Relaxed crystal structures

TlCrS2 (R-3m), relaxed in PBE:
{"group": "R-3m", "cell": {"a": 3.633, "c": 21.989}, "sites": [["Tl", "3a", 0, 0, 0], ["Cr", "3b", 0, 0, 0.5], ["S", "6c", 0, 0, 0.2236]]}

AuCrS2 (R-3m), relaxed in PBE:
{"group": "R-3m", "cell": {"a": 3.513, "c": 21.517}, "sites": [["Au", "3a", 0, 0, 0], ["Cr", "3b", 0, 0, 0.5], ["S", "6c", 0, 0, 0.1077]]}

LiCrSe2 (R-3m), relaxed in PBE:
{"group": "R-3m", "cell": {"a": 3.685, "c": 18.923}, "sites": [["Li", "3a", 0, 0, 0], ["Cr", "3b", 0, 0, 0.5], ["Se", "6c", 0, 0, 0.2413]]}

YCrAs2 (R-3m), relaxed in PBE:
{"group": "R-3m", "cell": {"a": 3.931, "c": 18.03}, "sites": [["Y", "3a", 0, 0, 0], ["Cr", "3b", 0, 0, 0.5], ["As", "6c", 0, 0, 0.2358]]}

NaCrTe2 (R-3m), relaxed in PBE:
{"group": "R-3m", "cell": {"a": 4.078, "c": 22.188}, "sites": [["Na", "3a", 0, 0, 0], ["Cr", "3b", 0, 0, 0.5], ["Te", "6c", 0, 0, 0.2325]]}

CoCrS2 (R-3m), relaxed in PBE:
{"group": "R-3m", "cell": {"a": 3.454, "c": 16.759}, "sites": [["Co", "3a", 0, 0, 0], ["Cr", "3b", 0, 0, 0.5], ["S", "6c", 0, 0, 0.2537]]}
